Relaxed structures: Fm-3m Pt(111) on Cmcm Hf3AlN(001)

8 cells of Pt(111) on 3 of Hf3AlN(001), with [21-3] along [310]; the film is strained by +2.5% and +1.8% in the plane and −2.6% along its normal. The learned potential PET-MAD placed the film on the substrate, for up to three pairs of terminations. DFT then relaxed up to 6 Å on each side of the interface, with the rest of the substrate held and the rest of the film rigid, and the same atoms of each slab alone.

The interface (Al9Hf27N9Pt48), relaxed in r2SCAN+rVV10:
93
Lattice="4.9422 5.6627 0 -4.9422 5.6627 0 0 0 38.4" pbc="T T F"
Hf -3.292 4.183 6.905
Hf 0.003 4.183 6.905
Hf 3.297 4.183 6.905
N -1.65 5.598 7.065
N 1.645 5.598 7.065
N -0.002 11.261 7.065
Hf -3.297 7.094 7.511
Hf -0.003 7.094 7.511
Hf 3.292 7.094 7.511
Al 0.007 2.844 9.374
Hf -1.645 5.199 9.395
Hf 1.65 5.199 9.395
Al -1.641 8.507 9.374
Al 1.654 8.507 9.374
Hf 0.002 10.862 9.395
Hf -3.295 7.125 11.245
Hf -0.001 7.125 11.245
Hf 3.294 7.125 11.245
N 0 0 11.596
N -1.647 5.663 11.596
N 1.647 5.663 11.596
Hf -3.295 4.207 11.968
Hf 0 4.207 11.968
Hf 3.295 4.207 11.968
Hf -0.002 0.485 13.825
Al -1.669 2.811 13.826
Al 1.666 2.814 13.82
Hf -1.649 6.118 13.827
Hf 1.643 6.126 13.829
Al -0.004 8.457 13.828
Hf -0.002 4.164 15.72
Hf 3.317 4.194 15.748
Hf -3.328 4.181 15.757
N -1.671 5.629 16.034
N 1.662 5.637 16.024
N 4.94 5.659 16.029
Hf -3.289 7.122 16.33
Hf -0.012 7.068 16.392
Hf 3.287 7.134 16.364
Hf -1.653 5.069 18.245
Hf 1.634 5.133 18.24
Al -1.547 8.484 18.291
Al 1.486 8.459 18.314
Hf 0.014 11.123 18.389
Al 0.102 2.744 18.457
Pt -0.054 6.921 19.464
Pt -0.168 9.526 20.342
Pt -2.404 3.069 20.429
Pt 2.184 3.061 20.352
Pt -0.084 4.455 20.434
Pt -2.679 5.911 20.432
Pt -0.102 1.503 20.523
Pt 2.534 5.911 20.482
Pt 0.772 5.935 22.617
Pt -1.652 7.324 22.587
Pt 0.794 3.059 22.727
Pt 3.27 4.433 22.669
Pt -1.691 4.529 22.713
Pt -4.186 5.819 22.741
Pt 0.841 8.679 22.682
Pt 3.269 7.332 22.757
Pt -0.849 3.078 24.928
Pt -3.325 4.459 24.925
Pt 1.619 4.487 24.899
Pt -0.845 5.914 24.887
Pt 4.08 5.871 24.926
Pt -3.312 7.299 24.901
Pt 1.607 7.288 24.91
Pt -0.855 8.709 24.875
Pt -0.025 1.637 27.089
Pt -2.496 3.052 27.089
Pt 2.446 3.052 27.089
Pt -0.025 4.468 27.089
Pt -2.496 5.884 27.089
Pt 2.446 5.884 27.089
Pt -0.025 7.299 27.089
Pt -0.025 10.131 27.089
Pt 0.805 3.055 29.277
Pt -1.666 4.47 29.277
Pt 3.276 4.47 29.277
Pt -4.137 5.886 29.277
Pt 0.805 5.886 29.277
Pt -1.666 7.302 29.277
Pt 3.276 7.302 29.277
Pt 0.805 8.717 29.277
Pt -0.836 3.059 31.505
Pt -3.307 4.474 31.505
Pt 1.636 4.474 31.505
Pt -0.836 5.89 31.505
Pt 4.107 5.89 31.505
Pt -3.307 7.306 31.505
Pt 1.636 7.306 31.505
Pt -0.835 8.721 31.505

The strained slab of Fm-3m Pt(111) alone (Pt48), relaxed in r2SCAN+rVV10:
48
Lattice="4.9422 5.6627 0 -4.9422 5.6627 0 0 0 25.6" pbc="T T F"
Pt -0.077 1.59 7.318
Pt -2.548 3.005 7.318
Pt 2.394 3.005 7.318
Pt -0.077 4.421 7.318
Pt -2.548 5.837 7.318
Pt 2.394 5.837 7.318
Pt -0.077 7.252 7.318
Pt -0.077 10.084 7.318
Pt 0.747 3.004 9.537
Pt -1.724 4.419 9.537
Pt 3.218 4.419 9.537
Pt -4.195 5.835 9.537
Pt 0.747 5.835 9.537
Pt -1.724 7.251 9.537
Pt 3.218 7.251 9.537
Pt 0.747 8.666 9.537
Pt -0.895 3.002 11.713
Pt -3.366 4.418 11.713
Pt 1.576 4.418 11.713
Pt -0.895 5.834 11.713
Pt 4.047 5.834 11.713
Pt -3.366 7.249 11.713
Pt 1.576 7.249 11.713
Pt -0.895 8.665 11.713
Pt -0.052 1.587 13.894
Pt -2.523 3.002 13.894
Pt 2.419 3.002 13.894
Pt -0.052 4.418 13.894
Pt -2.523 5.833 13.894
Pt 2.419 5.833 13.894
Pt -0.052 7.249 13.894
Pt -0.052 10.081 13.894
Pt 0.778 3.005 16.082
Pt -1.693 4.42 16.082
Pt 3.249 4.42 16.082
Pt -4.164 5.836 16.082
Pt 0.778 5.836 16.082
Pt -1.693 7.252 16.082
Pt 3.249 7.252 16.082
Pt 0.778 8.667 16.082
Pt -0.863 3.008 18.309
Pt -3.334 4.424 18.309
Pt 1.609 4.424 18.309
Pt -0.863 5.84 18.309
Pt 4.08 5.84 18.309
Pt -3.334 7.255 18.309
Pt 1.609 7.255 18.309
Pt -0.863 8.671 18.309

The interface (Al9Hf27N9Pt48), relaxed in r2SCAN+rVV10:
93
Lattice="4.9422 5.6627 0 -4.9422 5.6627 0 0 0 38.4" pbc="T T F"
Al 0.002 2.787 6.778
Al -1.646 8.45 6.778
Al 1.649 8.45 6.778
Hf -1.649 5.165 7.019
Hf 1.646 5.165 7.019
Hf -0.001 10.828 7.019
Hf -3.296 7.123 8.744
Hf -0.001 7.123 8.744
Hf 3.294 7.123 8.744
N -1.648 5.649 9.147
N 1.647 5.649 9.147
N -0.001 11.312 9.147
Hf -3.296 4.194 9.483
Hf -0.001 4.194 9.483
Hf 3.294 4.194 9.483
Hf 0.001 0.471 11.319
Al -1.646 2.783 11.329
Al 1.649 2.783 11.329
Hf -1.647 6.134 11.319
Hf 1.648 6.134 11.319
Al 0.001 8.445 11.329
Hf -3.295 4.207 13.156
Hf 0 4.207 13.156
Hf 3.295 4.207 13.156
N 0 0 13.528
N -1.647 5.663 13.528
N 1.647 5.663 13.528
Hf -3.3 7.136 13.941
Hf 0.002 7.124 13.912
Hf 3.292 7.126 13.93
Hf -1.661 5.206 15.734
Hf 1.644 5.179 15.746
Hf -0.006 10.868 15.717
Al -0.022 2.785 15.902
Al 1.655 8.428 15.867
Al -1.634 8.455 15.878
N 0.004 11.262 17.749
N -1.562 5.649 17.797
N 1.585 5.629 17.77
Hf -3.274 7.106 18.009
Hf 3.312 7.086 18.044
Hf -0.003 7.142 18.069
Hf -3.308 4.228 18.3
Hf -0.062 4.212 18.484
Hf 3.288 4.259 18.462
Pt 0.377 1.642 20.31
Pt -2.047 2.827 20.314
Pt -1.883 8.115 20.335
Pt -2.289 5.518 20.434
Pt 0.344 9.605 20.526
Pt 3.138 5.751 20.621
Pt 0.567 6.842 20.579
Pt 0.982 4.191 20.77
Pt -1.014 4.167 22.678
Pt -0.97 1.393 22.828
Pt 1.525 2.62 22.819
Pt -3.584 5.514 22.755
Pt -1.022 6.935 22.788
Pt 1.492 8.402 22.789
Pt -1.075 9.802 22.842
Pt 1.494 5.636 22.917
Pt -0.162 2.766 25.017
Pt -2.626 4.153 24.997
Pt -0.189 5.55 25.026
Pt 4.785 5.565 25.025
Pt -2.637 6.948 25.02
Pt -0.166 8.382 25.015
Pt 2.292 4.129 25.055
Pt 2.318 7.001 25.056
Pt 0.665 1.316 27.21
Pt -1.806 2.732 27.21
Pt 0.665 4.147 27.21
Pt -1.806 5.563 27.21
Pt 3.136 5.563 27.21
Pt 0.665 6.979 27.21
Pt -1.806 8.394 27.21
Pt 0.665 9.81 27.21
Pt -0.976 1.318 29.398
Pt 1.495 2.734 29.398
Pt -0.976 4.15 29.398
Pt -3.447 5.565 29.398
Pt 1.495 5.565 29.398
Pt -0.976 6.981 29.398
Pt 1.495 8.397 29.398
Pt -0.976 9.812 29.398
Pt -0.146 2.738 31.626
Pt -2.617 4.154 31.626
Pt 2.325 4.154 31.626
Pt -0.146 5.569 31.626
Pt 4.796 5.569 31.626
Pt -2.617 6.985 31.626
Pt 2.325 6.985 31.626
Pt -0.146 8.401 31.626
